Relaxed structures from a DFT study of interstitial H near the interface of SiO2 on Si(110)

They can include metastable forms and reference structures, such as a clean host or a free molecule. Learned potentials proposed many of the starting structures, and made any amorphous part.

A periodic cell (H7O73Si152, charge -1), relaxed in r2SCAN:
232
Lattice="10.8886 0 0 0 11.5491 0 -0.1241 0.8352 31.0585" pbc="T T T"
Si 1.522 4.101 0.525
Si 1.504 0.321 0.61
Si 7.933 2.161 0.615
Si 7.961 6.084 0.645
Si 2.868 6.051 0.676
Si 1.438 7.903 0.669
Si 2.727 9.873 0.701
Si 6.633 0.211 0.823
Si 2.91 2.205 0.758
Si 6.675 4.133 0.842
Si 8.075 9.928 0.805
Si 6.69 8.039 0.86
Si 9.505 2.201 2.424
Si 0.033 4.116 2.428
Si 9.523 6.041 2.449
Si 0.017 0.3 2.489
Si -0.002 7.96 2.547
Si 9.545 9.91 2.618
Si 4.072 6.042 2.693
Si 3.995 9.886 2.689
Si 5.351 0.251 2.752
Si 4.052 2.208 2.781
Si 5.402 4.119 2.774
Si 5.384 7.995 2.774
Si 8.189 2.195 4.443
Si 1.294 0.281 4.504
Si 1.289 4.126 4.47
Si 8.191 6.041 4.456
Si 1.3 7.964 4.527
Si 6.819 0.271 4.566
Si 2.639 2.205 4.612
Si 6.837 4.119 4.589
Si 2.656 6.043 4.553
Si 6.83 7.97 4.597
Si 2.639 9.897 4.576
Si 8.183 9.899 4.554
Si 9.498 2.194 6.416
Si 10.852 4.123 6.423
Si 9.498 6.047 6.426
Si 5.427 0.275 6.468
Si 10.857 0.274 6.454
Si 4.057 2.201 6.488
Si 5.434 4.119 6.48
Si 4.058 6.039 6.457
Si 5.426 7.967 6.49
Si 10.858 7.966 6.468
Si 4.057 9.897 6.467
Si 9.508 9.895 6.489
Si 1.343 0.271 8.38
Si 6.774 0.272 8.392
Si 2.703 2.197 8.405
Si 8.141 2.194 8.355
Si 1.334 4.118 8.357
Si 6.777 4.116 8.399
Si 2.706 6.04 8.385
Si 8.131 6.045 8.357
Si 1.347 7.966 8.385
Si 6.771 7.969 8.42
Si 2.708 9.894 8.403
Si 8.132 9.895 8.399
Si 4.055 2.193 10.329
Si 9.492 2.188 10.293
Si -0.032 4.114 10.284
Si 5.423 4.116 10.321
Si 4.062 6.042 10.314
Si 9.499 6.044 10.278
Si -0.024 7.965 10.307
Si 4.058 9.893 10.34
Si 9.51 9.892 10.308
Si -0.023 11.82 10.307
Si 5.421 11.818 10.314
Si 5.42 7.969 10.35
Si 2.675 2.189 12.235
Si 8.17 2.187 12.248
Si 1.318 4.119 12.221
Si 6.799 4.109 12.223
Si 2.686 6.043 12.223
Si 8.147 6.045 12.211
Si 1.328 7.965 12.242
Si 8.164 9.892 12.238
Si 6.802 11.813 12.213
Si 6.793 7.979 12.273
Si 2.68 9.889 12.26
Si 1.315 11.812 12.254
Si 4.078 2.17 14.117
Si -0.052 4.08 14.131
Si 5.406 4.116 14.113
Si 9.514 6.044 14.126
Si 4.083 6.066 14.119
Si 5.402 11.785 14.097
Si 9.427 2.192 14.245
Si -0.015 7.966 14.187
Si 5.423 7.986 14.206
Si 4.023 9.883 14.204
Si 9.517 9.892 14.171
Si -0.052 11.851 14.174
Si 1.475 4.109 15.931
Si 6.757 4.12 16.014
Si 8.087 6.039 15.991
Si 2.743 6.058 16.036
Si 8.086 9.886 16.044
Si 6.737 11.778 16
Si 2.777 2.161 16.061
Si 1.322 7.96 16.149
Si 1.327 11.845 16.099
Si 6.729 7.97 16.186
Si 2.675 9.896 16.171
Si 8.015 2.166 16.355
H 7.205 2.088 17.731
Si 0.225 4.203 17.849
Si 9.537 5.944 17.807
Si 9.432 9.982 17.948
Si 4.146 2.171 17.991
Si 9.705 2.358 18.009
Si 5.487 4.095 17.99
Si 4.065 5.972 17.985
Si 10.702 7.978 17.997
Si 5.457 11.771 17.974
Si 5.307 7.93 18.146
Si -0.021 11.839 18.052
Si 3.995 9.958 18.163
H 3.239 2.177 19.181
O 8.657 5.557 19.159
O 6.468 4.11 19.327
O 1.067 4.371 19.279
O 3.129 6.012 19.346
O 6.406 11.642 19.324
O 8.857 2.841 19.357
O 8.558 10.085 19.356
O 0.885 11.581 19.41
O 6.113 7.668 19.592
O 3.132 10.22 19.565
Si 8.026 4.178 19.742
Si 1.939 5.364 20.212
Si 7.439 10.83 20.245
Si 0.283 7.924 20.293
Si 1.781 10.637 20.368
O 1.041 6.571 20.808
O 1.042 9.267 20.808
H 9.838 7.926 20.926
Si 6.132 8.175 21.117
O 6.703 9.686 21.13
O 8.161 4.264 21.328
O 8.08 11.892 21.288
O 2.54 4.535 21.456
O 1.993 11.461 21.74
O 4.647 8.218 21.788
O 6.995 7.2 22.112
O 3.13 2.116 22.375
O 4.986 4.004 22.387
Si 3.387 3.707 22.52
Si 7.717 0.839 22.779
O 6.64 2.035 22.802
Si 8.723 4.628 22.767
Si 2.114 0.988 22.933
O 9.213 6.179 22.879
O 9.974 3.712 23.193
Si 8.107 7.29 23.3
O 0.738 1.702 23.416
Si 6.112 3.427 23.415
Si 4.459 8.343 23.389
O 9.063 1.26 23.545
O 8.427 8.883 23.46
O 7.023 11.185 23.577
O 7.402 4.369 23.698
O 3.209 9.279 23.76
Si 10.229 2.294 23.937
O 4.137 6.87 24.005
O 5.823 8.942 24.045
O 2.948 4.07 24.05
Si 7.233 9.731 24.198
O 2.706 11.787 24.251
H 0.394 9.216 24.493
O 0.794 10.079 24.613
Si 2.394 10.274 24.745
O 5.344 3.264 24.847
O 7.81 6.883 24.866
Si 3.897 3.804 25.344
O 10.131 2.558 25.546
Si 3.616 6.703 25.532
O 2.011 6.968 25.622
O 7.601 9.941 25.761
O 10.292 7.179 25.915
O 9.085 4.906 26.126
O 4.003 5.238 26.103
Si 8.813 6.5 26.082
H 6.689 0.726 26.3
O 3.244 2.689 26.299
O 2.864 10.029 26.284
O 4.37 7.849 26.375
Si 9.471 3.452 26.722
Si 0.815 7.041 26.705
Si 6.775 10.899 26.788
O 5.308 10.288 26.964
Si 4.071 9.284 27.062
O 8.133 2.811 27.39
O 8.15 7.055 27.444
O 1.367 1.303 27.573
O 0.89 5.751 27.65
Si 2.644 2.276 27.725
O 1.033 8.297 27.685
O 10.481 3.584 27.986
O 7.479 10.863 28.244
O 9.862 12.021 28.348
O 2.177 3.621 28.506
O 9.695 9.418 28.49
O 3.74 1.477 28.614
Si 0.798 4.463 28.598
O 3.856 8.908 28.627
O 7.371 4.958 28.698
Si 0.539 12.119 28.748
O 5.928 2.838 28.836
Si 7.45 3.359 28.756
Si 7.415 6.556 28.786
Si 0.369 9.175 28.849
O 5.906 7.149 28.86
O 1.117 10.612 28.917
Si 8.936 10.795 28.886
Si 4.757 8 29.628
Si 4.808 2.052 29.683
O 8.301 2.915 30.076
O 0.557 4.877 30.143
O 8.293 6.982 30.093
O 0.67 1.331 30.174
O 0.48 8.503 30.311
O 3.758 6.999 30.422
O 5.534 0.886 30.534
O 8.864 10.87 30.493
O 5.514 8.998 30.646
H 3.539 10.708 30.613
O 4.011 3.03 30.695
H 5.596 5.035 30.764

A periodic cell (H7O73Si152, net moment 1 μB), relaxed in r2SCAN:
232
Lattice="10.8886 0 0 0 11.5491 0 -0.1241 0.8352 31.0585" pbc="T T T"
Si 1.542 4.092 0.542
Si 1.522 0.32 0.605
Si 7.941 2.168 0.64
Si 7.978 6.088 0.628
Si 2.88 6.048 0.679
Si 1.454 7.903 0.667
Si 2.743 9.871 0.705
Si 6.648 0.216 0.85
Si 2.926 2.2 0.781
Si 6.685 4.142 0.846
Si 6.709 8.044 0.849
Si 8.092 9.937 0.8
Si 9.516 2.206 2.441
Si 0.043 4.121 2.438
Si 9.531 6.045 2.445
Si 0.026 0.302 2.483
Si 0.008 7.962 2.546
Si 9.556 9.912 2.619
Si 4.08 6.048 2.701
Si 4.007 9.888 2.695
Si 5.359 0.253 2.775
Si 4.068 2.212 2.801
Si 5.411 4.128 2.78
Si 5.399 7.999 2.768
Si 1.3 0.287 4.502
Si 8.192 2.201 4.456
Si 1.295 4.133 4.483
Si 8.196 6.047 4.454
Si 1.304 7.969 4.531
Si 6.826 0.275 4.587
Si 2.642 2.211 4.624
Si 6.842 4.127 4.598
Si 2.661 6.05 4.563
Si 6.835 7.974 4.6
Si 2.643 9.902 4.577
Si 8.189 9.903 4.556
Si 9.502 2.2 6.426
Si 10.852 4.13 6.436
Si 9.498 6.054 6.429
Si 5.423 0.281 6.485
Si 10.856 0.278 6.452
Si 4.056 2.208 6.503
Si 5.43 4.127 6.485
Si 4.056 6.047 6.471
Si 5.424 7.972 6.492
Si 10.855 7.972 6.471
Si 4.056 9.902 6.471
Si 9.507 9.901 6.496
Si 1.337 0.273 8.379
Si 6.766 0.278 8.411
Si 2.694 2.201 8.418
Si 8.129 2.2 8.356
Si 1.329 4.126 8.376
Si 6.77 4.126 8.405
Si 2.698 6.047 8.4
Si 8.125 6.052 8.355
Si 1.338 7.973 8.39
Si 6.762 7.974 8.426
Si 2.702 9.897 8.4
Si 8.123 9.899 8.403
Si 4.043 2.199 10.345
Si 9.49 2.195 10.282
Si 5.402 4.12 10.319
Si 10.841 4.125 10.302
Si 4.046 6.046 10.335
Si 9.488 6.054 10.276
Si -0.04 7.972 10.309
Si 4.046 9.893 10.335
Si 9.489 9.895 10.318
Si 5.399 11.819 10.33
Si 10.846 11.818 10.295
Si 5.404 7.969 10.354
Si 2.655 2.197 12.249
Si 8.123 2.181 12.205
Si 1.297 4.125 12.247
Si 6.771 4.118 12.224
Si 8.128 6.046 12.2
Si 1.305 7.964 12.248
Si 2.664 9.884 12.248
Si 8.134 9.884 12.25
Si 1.311 11.812 12.229
Si 6.759 11.807 12.247
Si 2.669 6.041 12.251
Si 6.757 7.969 12.288
Si 9.494 2.161 14.113
Si 5.376 4.114 14.114
Si 9.481 6.054 14.121
Si 5.344 11.806 14.133
Si 4.023 2.197 14.157
Si 10.813 4.1 14.172
Si 4.016 6.034 14.183
Si -0.031 7.955 14.192
Si 5.36 7.965 14.207
Si 4.006 9.882 14.183
Si 9.49 9.878 14.18
Si -0.032 11.799 14.167
Si 8.086 2.133 15.973
Si 6.773 4.094 15.988
Si 8.041 6.082 15.968
Si 8.048 9.904 16.049
Si 6.674 11.798 16.049
Si 2.752 2.16 16.139
Si 1.29 4.006 16.103
Si 2.667 5.95 16.132
Si 1.332 7.934 16.136
Si 2.682 9.858 16.14
Si 1.353 11.81 16.082
Si 6.653 7.992 16.184
Si 9.465 6.283 17.78
Si 9.41 10.053 17.933
Si 9.212 1.906 17.996
Si 5.587 4.045 17.987
Si 0.02 4.487 18.011
Si 4.091 5.903 18.03
Si 10.77 8.147 17.984
Si 5.393 11.731 18.03
Si 0.012 11.853 17.992
Si 4.152 2.177 18.069
Si 5.26 7.91 18.162
Si 3.931 9.919 18.159
O 9.491 3.525 18.658
H 8.21 1.497 18.999
O 6.796 3.943 19.167
O 8.588 5.932 19.179
H 3.27 2.25 19.274
O 8.539 10.111 19.339
O 0.922 4.523 19.374
O 3.212 5.833 19.423
O 6.33 11.595 19.381
O 0.872 11.715 19.393
O 3.027 10.2 19.528
Si 8.279 4.403 19.562
O 6.078 7.655 19.595
Si 1.928 5.422 20.29
Si 0.265 8.011 20.291
Si 7.418 10.802 20.267
Si 1.722 10.714 20.353
O 1.156 6.743 20.798
O 0.889 9.41 20.811
H 9.813 7.898 20.886
O 8.653 4.086 21.075
Si 6.112 8.143 21.128
O 6.722 9.639 21.145
O 8.069 11.878 21.287
O 2.391 4.561 21.562
O 2.002 11.502 21.72
O 4.628 8.205 21.79
O 6.971 7.141 22.09
O 4.912 3.995 22.294
O 3.069 2.139 22.4
Si 3.323 3.723 22.554
Si 8.84 4.59 22.605
O 6.55 1.983 22.729
O 9.234 6.163 22.714
Si 7.674 0.828 22.774
Si 2.086 0.985 22.954
Si 6.083 3.426 23.276
O 10.022 3.734 23.266
O 7.399 4.366 23.32
Si 8.118 7.225 23.251
O 0.687 1.646 23.43
Si 4.448 8.326 23.398
O 8.419 8.82 23.438
O 8.989 1.335 23.532
O 7.038 11.146 23.569
O 3.209 9.273 23.768
Si 10.208 2.284 23.973
O 4.128 6.85 24.005
O 5.829 8.907 24.028
O 2.974 4.075 24.101
Si 7.242 9.685 24.187
O 2.701 11.776 24.249
O 0.796 10.079 24.62
H 0.373 9.219 24.651
O 5.426 3.353 24.766
O 7.864 6.761 24.8
Si 2.396 10.265 24.761
Si 3.979 3.815 25.357
Si 3.638 6.692 25.548
O 10.126 2.496 25.58
O 2.032 6.929 25.649
O 7.612 9.895 25.747
O 10.309 7.13 25.895
O 9.096 4.846 26.131
O 4.07 5.242 26.125
Si 8.834 6.44 26.064
H 6.717 12.244 26.235
O 3.387 2.667 26.311
O 2.882 10.028 26.292
O 4.395 7.859 26.356
Si 0.821 7.014 26.716
Si 9.483 3.404 26.758
Si 6.801 10.884 26.766
O 5.332 10.283 26.969
Si 4.093 9.283 27.067
O 8.144 2.776 27.426
O 8.145 7.023 27.401
O 1.423 1.301 27.544
Si 2.705 2.268 27.715
O 0.872 5.741 27.679
O 1.024 8.294 27.665
O 10.51 3.545 28.003
O 7.517 10.892 28.213
O 9.909 12.032 28.333
O 2.218 3.626 28.459
O 9.711 9.433 28.495
O 3.762 1.462 28.64
Si 0.824 4.436 28.606
O 3.867 8.891 28.622
O 7.392 4.946 28.695
Si 0.59 12.121 28.725
Si 7.463 3.349 28.783
Si 7.427 6.546 28.768
O 5.918 7.138 28.846
Si 0.386 9.179 28.841
O 5.939 2.836 28.862
O 1.151 10.608 28.892
Si 8.966 10.821 28.878
Si 4.774 7.989 29.627
Si 4.822 2.048 29.711
O 0.728 1.334 30.15
O 8.316 2.916 30.103
O 8.306 6.982 30.071
O 0.591 4.834 30.154
O 0.504 8.508 30.303
O 3.779 6.993 30.43
O 8.872 10.908 30.483
O 5.546 0.886 30.564
O 5.535 8.996 30.633
H 3.559 10.704 30.62
O 4.019 3.032 30.711
H 5.607 5.029 30.768

A periodic cell (H7O73Si152, charge -1), relaxed in r2SCAN:
232
Lattice="10.8886 0 0 0 11.5491 0 -0.1241 0.8352 31.0585" pbc="T T T"
Si 1.513 4.092 0.529
Si 1.493 0.312 0.612
Si 7.919 2.153 0.618
Si 7.951 6.075 0.639
Si 2.856 6.042 0.679
Si 1.426 7.894 0.672
Si 2.715 9.863 0.705
Si 6.619 0.203 0.825
Si 2.9 2.196 0.761
Si 6.662 4.126 0.843
Si 8.063 9.921 0.807
Si 6.68 8.03 0.858
Si 9.491 2.192 2.425
Si 0.018 4.106 2.426
Si 9.509 6.032 2.447
Si 0.003 0.291 2.488
Si 10.872 7.951 2.549
Si 9.532 9.903 2.619
Si 4.059 6.034 2.695
Si 3.983 9.878 2.691
Si 5.337 0.242 2.756
Si 4.041 2.2 2.783
Si 5.389 4.111 2.777
Si 5.372 7.986 2.772
Si 8.172 2.186 4.443
Si 1.281 0.275 4.503
Si 1.274 4.12 4.468
Si 8.175 6.034 4.455
Si 1.284 7.956 4.529
Si 6.804 0.263 4.572
Si 2.624 2.199 4.613
Si 6.823 4.112 4.594
Si 2.641 6.036 4.555
Si 6.814 7.962 4.597
Si 2.623 9.89 4.577
Si 8.167 9.892 4.553
Si 9.486 2.191 6.413
Si 10.834 4.12 6.421
Si 9.482 6.044 6.424
Si 5.407 0.269 6.476
Si 10.839 0.267 6.451
Si 4.045 2.199 6.491
Si 5.418 4.117 6.487
Si 4.046 6.038 6.454
Si 5.409 7.962 6.488
Si 10.839 7.96 6.466
Si 4.042 9.892 6.47
Si 9.493 9.89 6.488
Si 8.12 2.196 8.345
Si 1.321 4.119 8.345
Si 1.328 0.269 8.371
Si 6.755 0.271 8.398
Si 2.687 2.196 8.403
Si 6.76 4.121 8.407
Si 2.691 6.04 8.377
Si 8.117 6.046 8.355
Si 1.33 7.969 8.382
Si 6.754 7.973 8.415
Si 2.693 9.893 8.402
Si 8.118 9.895 8.396
Si 4.042 2.199 10.325
Si 9.492 2.195 10.259
Si 5.396 4.121 10.324
Si 10.841 4.121 10.262
Si 4.049 6.052 10.304
Si 9.496 6.053 10.268
Si -0.04 7.976 10.309
Si 5.399 7.974 10.344
Si 4.044 9.898 10.335
Si 9.496 9.899 10.299
Si -0.04 11.82 10.293
Si 5.395 11.821 10.318
Si 2.667 2.202 12.233
Si 8.129 2.19 12.182
Si 1.314 4.14 12.193
Si 6.776 4.133 12.232
Si 2.675 6.064 12.209
Si 8.144 6.054 12.194
Si 1.306 7.985 12.244
Si 8.139 9.896 12.224
Si 1.314 11.825 12.229
Si 6.768 11.819 12.225
Si 6.775 7.978 12.257
Si 2.681 9.896 12.266
Si 4.063 2.204 14.126
Si 9.514 2.208 14.08
Si -0.04 4.136 14.12
Si 5.381 4.143 14.136
Si 4.06 6.084 14.1
Si 9.496 6.064 14.109
Si 5.397 11.827 14.142
Si -0.047 7.991 14.178
Si 5.404 7.993 14.18
Si 4.043 9.9 14.208
Si 9.479 9.899 14.163
Si -0.044 11.817 14.161
Si 8.12 2.242 15.945
Si 1.43 4.13 15.951
Si 2.684 6.094 15.996
Si 8.082 6.06 15.981
Si 8.059 9.905 16.036
Si 1.388 11.847 16.036
Si 2.781 2.212 16.079
Si 6.728 4.144 16.055
Si 1.283 8.001 16.142
Si 6.754 11.848 16.052
Si 6.697 7.987 16.166
Si 2.708 9.893 16.176
Si 9.404 2.66 17.82
Si 9.481 6 17.826
Si 0.158 4.265 17.858
Si 3.962 6.037 17.939
Si 9.389 9.881 17.934
Si 4.117 2.207 18.03
Si 5.382 4.183 18.017
Si 10.713 7.961 18.03
Si 0.148 11.478 17.952
Si 5.456 11.818 18.003
Si 5.303 7.935 18.13
Si 4.045 9.964 18.167
H 10.104 1.244 18.265
O 8.357 2.971 19.037
H 3.201 2.184 19.212
O 8.534 5.678 19.156
O 1 4.291 19.295
O 3.021 6.007 19.3
O 8.549 10.126 19.34
O 1 11.384 19.338
O 6.438 11.741 19.334
O 6.232 4.374 19.44
O 6.095 7.665 19.579
O 3.278 10.192 19.636
Si 7.819 4.34 19.721
Si 1.881 5.313 20.2
Si 7.436 10.863 20.241
Si 0.299 7.897 20.323
Si 1.889 10.54 20.4
O 0.955 6.486 20.818
O 1.192 9.155 20.842
H 9.866 8.005 20.972
Si 6.118 8.188 21.098
O 6.67 9.71 21.086
O 8.219 4.214 21.259
O 8.099 11.891 21.303
O 2.534 4.499 21.426
O 1.978 11.44 21.733
O 4.643 8.216 21.786
O 7 7.212 22.076
O 3.113 2.089 22.362
O 4.971 3.974 22.362
Si 3.374 3.679 22.503
Si 8.72 4.613 22.721
Si 7.711 0.824 22.795
O 6.63 2.017 22.802
O 9.201 6.165 22.828
Si 2.097 0.968 22.93
O 9.954 3.69 23.176
Si 8.106 7.281 23.275
O 0.718 1.685 23.398
Si 6.096 3.414 23.397
Si 4.456 8.332 23.388
O 8.427 8.873 23.446
O 9.046 1.246 23.577
O 7.382 4.374 23.627
O 7.008 11.161 23.567
O 3.217 9.28 23.76
Si 10.217 2.284 23.941
O 2.938 4.05 24.031
O 4.12 6.858 23.994
O 5.829 8.913 24.04
Si 7.232 9.711 24.197
O 2.687 11.775 24.249
H 0.373 9.201 24.592
O 0.789 10.065 24.596
Si 2.387 10.26 24.749
O 5.34 3.27 24.834
O 7.815 6.862 24.837
Si 3.883 3.792 25.332
O 10.137 2.561 25.545
Si 3.598 6.694 25.524
O 1.994 6.964 25.612
O 7.604 9.927 25.755
O 10.28 7.171 25.907
O 9.073 4.894 26.114
O 3.98 5.226 26.089
Si 8.801 6.488 26.072
H 6.685 0.708 26.285
O 3.238 2.672 26.283
O 2.856 10.016 26.285
O 4.359 7.837 26.363
Si 9.464 3.446 26.725
Si 0.802 7.033 26.703
Si 6.772 10.885 26.782
O 5.306 10.269 26.945
Si 4.066 9.27 27.06
O 8.127 2.799 27.387
O 8.126 7.044 27.426
O 1.359 1.294 27.566
O 0.88 5.741 27.641
Si 2.638 2.265 27.716
O 1.018 8.292 27.677
O 10.473 3.58 27.986
O 7.473 10.856 28.237
O 9.855 12.013 28.345
O 2.174 3.616 28.485
O 9.685 9.412 28.488
O 3.736 1.468 28.603
Si 0.795 4.455 28.596
O 3.85 8.896 28.62
O 7.364 4.947 28.682
Si 0.533 12.111 28.746
O 5.918 2.828 28.83
Si 7.441 3.348 28.755
Si 7.401 6.545 28.778
O 5.891 7.133 28.85
Si 0.359 9.168 28.849
O 1.11 10.603 28.908
Si 8.929 10.789 28.887
Si 4.747 7.987 29.629
Si 4.797 2.044 29.681
O 8.289 2.907 30.075
O 0.558 4.87 30.138
O 8.279 6.973 30.082
O 0.668 1.324 30.168
O 0.474 8.493 30.307
O 3.744 6.991 30.42
O 5.523 0.879 30.531
O 8.852 10.865 30.491
O 5.51 8.987 30.637
H 3.526 10.697 30.615
O 3.993 3.021 30.687
H 5.585 5.025 30.763

A periodic cell (H7O73Si152, charge +1), relaxed in HSE06:
232
Lattice="10.8886 0 0 0 11.5491 0 -0.1241 0.8352 31.0585" pbc="T T T"
Si 1.52 0.312 0.629
Si 1.536 4.084 0.553
Si 7.963 6.083 0.64
Si 7.93 2.168 0.661
Si 2.87 6.044 0.685
Si 1.445 7.898 0.682
Si 2.735 9.864 0.732
Si 2.919 2.194 0.802
Si 8.07 9.935 0.808
Si 6.633 0.217 0.866
Si 6.674 4.138 0.866
Si 6.694 8.037 0.862
Si 0.029 4.115 2.445
Si 0.012 0.294 2.497
Si 9.507 2.199 2.457
Si 9.518 6.037 2.455
Si -0.008 7.954 2.554
Si 9.543 9.905 2.623
Si 4.069 6.041 2.709
Si 3.997 9.88 2.716
Si 5.346 0.247 2.791
Si 4.062 2.206 2.818
Si 5.4 4.123 2.797
Si 5.385 7.991 2.781
Si 1.288 0.278 4.51
Si 8.18 2.193 4.464
Si 1.282 4.125 4.486
Si 8.184 6.039 4.46
Si 1.29 7.96 4.535
Si 6.818 0.266 4.594
Si 2.626 2.203 4.63
Si 6.833 4.12 4.608
Si 2.646 6.042 4.565
Si 6.825 7.965 4.606
Si 2.627 9.893 4.59
Si 8.177 9.894 4.559
Si 9.491 2.192 6.428
Si 10.839 4.122 6.436
Si 9.487 6.045 6.429
Si 5.41 0.272 6.484
Si 10.842 0.269 6.455
Si 4.044 2.198 6.503
Si 5.416 4.118 6.487
Si 4.045 6.039 6.469
Si 5.411 7.964 6.493
Si 10.843 7.963 6.471
Si 4.045 9.893 6.473
Si 9.496 9.891 6.494
Si 1.326 0.265 8.377
Si 6.756 0.269 8.405
Si 2.681 2.194 8.415
Si 8.116 2.194 8.353
Si 1.32 4.118 8.37
Si 6.759 4.118 8.402
Si 2.686 6.04 8.395
Si 8.112 6.045 8.351
Si 1.329 7.965 8.386
Si 6.751 7.965 8.422
Si 2.689 9.891 8.399
Si 8.11 9.891 8.399
Si 4.034 2.194 10.337
Si 9.479 2.19 10.275
Si 5.395 4.117 10.314
Si 10.832 4.121 10.291
Si 4.035 6.04 10.328
Si 9.478 6.048 10.267
Si 10.841 7.967 10.303
Si 4.038 9.889 10.33
Si 9.475 9.886 10.314
Si 5.393 11.816 10.322
Si 10.836 11.812 10.295
Si 5.396 7.965 10.351
Si 2.646 2.199 12.239
Si 8.114 2.184 12.197
Si 1.29 4.123 12.232
Si 6.767 4.121 12.213
Si 2.659 6.041 12.242
Si 8.123 6.048 12.191
Si 1.305 7.967 12.235
Si 2.661 9.887 12.24
Si 8.122 9.882 12.245
Si 1.306 11.81 12.221
Si 6.756 11.807 12.233
Si 6.746 7.962 12.286
Si 4.021 2.207 14.142
Si 9.491 2.166 14.102
Si 5.378 4.124 14.106
Si 9.482 6.067 14.106
Si 5.343 11.818 14.116
Si 10.812 4.109 14.161
Si 3.999 6.035 14.179
Si -0.025 7.966 14.18
Si 5.353 7.971 14.211
Si 4.003 9.89 14.174
Si 9.488 9.883 14.168
Si -0.032 11.808 14.157
Si 8.083 2.141 15.963
Si 6.784 4.112 15.972
Si 8.044 6.103 15.952
Si 8.045 9.913 16.03
Si 6.677 11.804 16.026
Si 2.768 2.176 16.129
Si 1.291 4.012 16.089
Si 2.656 5.964 16.137
Si 1.332 7.956 16.125
Si 2.686 9.876 16.135
Si 1.365 11.831 16.067
Si 6.651 8.007 16.184
Si 9.468 6.327 17.762
Si 9.401 10.091 17.912
Si 9.215 1.938 18.001
Si 5.604 4.064 17.968
Si 0.034 4.538 18.009
Si 4.098 5.911 18.025
Si 10.769 8.194 17.97
Si 5.407 11.745 18.014
Si 0.025 11.886 17.978
Si 4.174 2.192 18.052
Si 5.256 7.928 18.167
Si 3.932 9.941 18.153
O 9.514 3.569 18.599
H 8.236 1.543 19.031
O 6.825 3.962 19.128
O 8.597 5.959 19.151
H 3.3 2.27 19.258
O 8.56 10.153 19.326
O 6.354 11.61 19.348
O 0.943 4.554 19.355
O 3.241 5.817 19.419
O 0.872 11.733 19.372
Si 8.296 4.434 19.54
O 3.028 10.241 19.509
O 6.056 7.663 19.596
Si 1.95 5.44 20.289
Si 0.276 8.032 20.28
Si 1.723 10.742 20.343
Si 7.426 10.82 20.259
O 1.189 6.776 20.755
O 0.894 9.434 20.777
H 9.829 7.897 20.876
O 8.683 4.105 21.038
Si 6.112 8.155 21.132
O 6.728 9.646 21.107
O 8.055 11.898 21.28
O 2.384 4.586 21.566
O 1.98 11.524 21.708
O 4.636 8.223 21.797
O 6.981 7.157 22.079
O 4.891 3.978 22.281
O 3.021 2.156 22.379
Si 3.305 3.727 22.556
Si 8.829 4.591 22.585
O 6.534 1.976 22.735
O 9.223 6.161 22.699
Si 7.658 0.825 22.777
Si 2.058 0.998 22.953
Si 6.065 3.423 23.264
O 9.99 3.721 23.254
O 7.375 4.369 23.263
Si 8.119 7.225 23.254
O 0.657 1.643 23.43
Si 4.452 8.339 23.407
O 8.423 8.817 23.438
O 8.969 1.325 23.539
O 7.026 11.129 23.546
O 3.236 9.311 23.767
Si 10.181 2.281 23.978
O 4.098 6.871 24.004
O 5.846 8.888 24.03
O 2.969 4.074 24.101
Si 7.248 9.682 24.187
O 2.689 11.795 24.237
O 0.815 10.082 24.614
H 0.385 9.234 24.723
O 5.42 3.365 24.756
O 7.875 6.756 24.798
Si 2.409 10.285 24.763
Si 3.976 3.822 25.356
O 10.099 2.502 25.58
Si 3.623 6.701 25.55
O 2.02 6.925 25.669
O 7.621 9.914 25.737
O 10.303 7.12 25.924
O 9.076 4.844 26.141
O 4.069 5.251 26.111
Si 8.826 6.436 26.078
H 6.705 12.25 26.228
O 3.386 2.678 26.315
O 2.9 10.046 26.289
O 4.383 7.864 26.354
Si 0.815 7.017 26.74
Si 9.474 3.409 26.769
Si 6.807 10.892 26.762
O 5.348 10.275 26.97
Si 4.101 9.288 27.068
O 8.124 7.014 27.409
O 8.147 2.781 27.456
O 1.433 1.303 27.571
Si 2.71 2.279 27.721
O 0.875 5.761 27.719
O 1.014 8.307 27.673
O 10.518 3.558 27.994
O 7.532 10.906 28.2
O 9.92 12.034 28.364
O 2.219 3.636 28.457
O 9.712 9.441 28.521
O 3.774 1.483 28.642
Si 0.826 4.439 28.615
O 3.879 8.894 28.622
O 7.39 4.947 28.723
Si 0.6 12.12 28.748
Si 7.466 3.353 28.812
Si 7.417 6.544 28.782
O 5.947 2.842 28.901
O 5.909 7.13 28.865
Si 0.385 9.185 28.857
O 1.156 10.608 28.914
Si 8.966 10.829 28.889
Si 4.766 7.986 29.634
Si 4.818 2.057 29.729
O 8.316 2.928 30.135
O 8.289 6.982 30.089
O 0.737 1.323 30.177
O 0.594 4.813 30.169
O 0.507 8.513 30.317
O 3.761 7.002 30.438
O 8.837 10.91 30.491
O 5.529 0.893 30.589
O 4.004 3.029 30.731
O 5.523 8.982 30.65
H 3.558 10.697 30.654
H 5.588 5.022 30.795
